Relaxed structures: ScZrN2

In ScZrN2, a fraction x of the Sc atoms was replaced by Ga. Every composition used one cell of 12 atoms with 3 of these sites, and the atoms and the lattice relaxed.

ScZrN2 (C2/m), relaxed in r2SCAN (our DFT code):
{"group": "C2/m", "cell": {"a": 4.544, "b": 4.55, "c": 4.527, "beta": 90.05}, "sites": [["N", "2b", 0, 0.5, 0], ["N", "2c", 0, 0, 0.5], ["Sc", "2a", 0, 0, 0], ["Zr", "2d", 0, 0.5, 0.5]]}

ScZrN2 (C2/m), relaxed in PBEsol (our DFT code):
{"group": "C2/m", "cell": {"a": 4.511, "b": 4.516, "c": 4.495, "beta": 90.04}, "sites": [["N", "2b", 0, 0.5, 0], ["N", "2c", 0, 0, 0.5], ["Sc", "2a", 0, 0, 0], ["Zr", "2d", 0, 0.5, 0.5]]}

ScZrN2 (C2/m), relaxed in vdW-DF3-opt2 (Quantum ESPRESSO):
{"group": "C2/m", "cell": {"a": 4.533, "b": 4.538, "c": 4.517, "beta": 90.04}, "sites": [["N", "2b", 0, 0.5, 0], ["N", "2c", 0, 0, 0.5], ["Sc", "2a", 0, 0, 0], ["Zr", "2d", 0, 0.5, 0.5]]}

ScZrN2 (C2/m), relaxed in HSE06 (our DFT code):
{"group": "C2/m", "cell": {"a": 4.524, "b": 4.533, "c": 4.509, "beta": 90.05}, "sites": [["N", "2b", 0, 0.5, 0], ["N", "2c", 0, 0, 0.5], ["Sc", "2a", 0, 0, 0], ["Zr", "2d", 0, 0.5, 0.5]]}

Sc2GaZr3N6 (C2/m), relaxed in PBEsol (our DFT code):
{"group": "C2/m", "cell": {"a": 10.041, "b": 4.496, "c": 6.333, "beta": 108.29}, "sites": [["Ga", "2a", 0, 0, 0], ["N", "2b", 0, 0.5, 0], ["N", "2d", 0, 0.5, 0.5], ["N", "4i", 0.163, 0, 0.8375], ["N", "4i", 0.1641, 0, 0.3261], ["Sc", "4i", 0.164, 0.5, 0.3322], ["Zr", "2c", 0, 0, 0.5], ["Zr", "4i", 0.1663, 0.5, 0.8312]]}

Sc2GaZr3N6 (C2/m), relaxed in vdW-DF3-opt2 (Quantum ESPRESSO):
{"group": "C2/m", "cell": {"a": 10.105, "b": 4.518, "c": 6.374, "beta": 108.3}, "sites": [["Ga", "2a", 0, 0, 0], ["N", "2b", 0, 0.5, 0], ["N", "2d", 0, 0.5, 0.5], ["N", "4i", 0.1641, 0, 0.8363], ["N", "4i", 0.1649, 0, 0.3279], ["Sc", "4i", 0.1637, 0.5, 0.3319], ["Zr", "2c", 0, 0, 0.5], ["Zr", "4i", 0.1665, 0.5, 0.8311]]}

Sc2GaZr3N6 (C2/m), relaxed in HSE06 (our DFT code):
{"group": "C2/m", "cell": {"a": 10.051, "b": 4.508, "c": 6.343, "beta": 108.3}, "sites": [["Ga", "2a", 0, 0, 0], ["N", "2b", 0, 0.5, 0], ["N", "2d", 0, 0.5, 0.5], ["N", "4i", 0.1622, 0, 0.8391], ["N", "4i", 0.1637, 0, 0.3246], ["Sc", "4i", 0.164, 0.5, 0.3322], ["Zr", "2c", 0, 0, 0.5], ["Zr", "4i", 0.1658, 0.5, 0.8308]]}

ScGa2Zr3N6 (C2/m), relaxed in PBEsol (our DFT code):
{"group": "C2/m", "cell": {"a": 10.048, "b": 4.478, "c": 6.343, "beta": 108.91}, "sites": [["Ga", "4i", 0.1721, 0, 0.3392], ["N", "2a", 0, 0, 0], ["N", "2c", 0, 0, 0.5], ["N", "4i", 0.1693, 0.5, 0.8306], ["N", "4i", 0.1713, 0.5, 0.3428], ["Sc", "2b", 0, 0.5, 0], ["Zr", "2d", 0, 0.5, 0.5], ["Zr", "4i", 0.1638, 0, 0.8362]]}

ScGa2Zr3N6 (C2/m), relaxed in HSE06 (our DFT code):
{"group": "C2/m", "cell": {"a": 10.053, "b": 4.484, "c": 6.341, "beta": 108.82}, "sites": [["Ga", "4i", 0.1732, 0, 0.3396], ["N", "2a", 0, 0, 0], ["N", "2c", 0, 0, 0.5], ["N", "4i", 0.1706, 0.5, 0.8291], ["N", "4i", 0.1718, 0.5, 0.3442], ["Sc", "2b", 0, 0.5, 0], ["Zr", "2d", 0, 0.5, 0.5], ["Zr", "4i", 0.1637, 0, 0.8361]]}

GaZrN2 (C2/m), relaxed in r2SCAN (our DFT code):
{"group": "C2/m", "cell": {"a": 4.477, "b": 4.488, "c": 4.542, "beta": 90.01}, "sites": [["Ga", "2a", 0, 0, 0], ["N", "2b", 0, 0.5, 0], ["N", "2c", 0, 0, 0.5], ["Zr", "2d", 0, 0.5, 0.5]]}

GaZrN2 (C2/m), relaxed in PBEsol (our DFT code):
{"group": "C2/m", "cell": {"a": 4.451, "b": 4.462, "c": 4.529, "beta": 90.04}, "sites": [["Ga", "2a", 0, 0, 0], ["N", "2b", 0, 0.5, 0], ["N", "2c", 0, 0, 0.5], ["Zr", "2d", 0, 0.5, 0.5]]}

GaZrN2 (C2/m), relaxed in vdW-DF3-opt2 (Quantum ESPRESSO):
{"group": "C2/m", "cell": {"a": 4.482, "b": 4.491, "c": 4.563, "beta": 90.06}, "sites": [["Ga", "2a", 0, 0, 0], ["N", "2b", 0, 0.5, 0], ["N", "2c", 0, 0, 0.5], ["Zr", "2d", 0, 0.5, 0.5]]}

GaZrN2 (C2/m), relaxed in HSE06 (our DFT code):
{"group": "C2/m", "cell": {"a": 4.458, "b": 4.468, "c": 4.522, "beta": 90.1}, "sites": [["Ga", "2a", 0, 0, 0], ["N", "2b", 0, 0.5, 0], ["N", "2c", 0, 0, 0.5], ["Zr", "2d", 0, 0.5, 0.5]]}
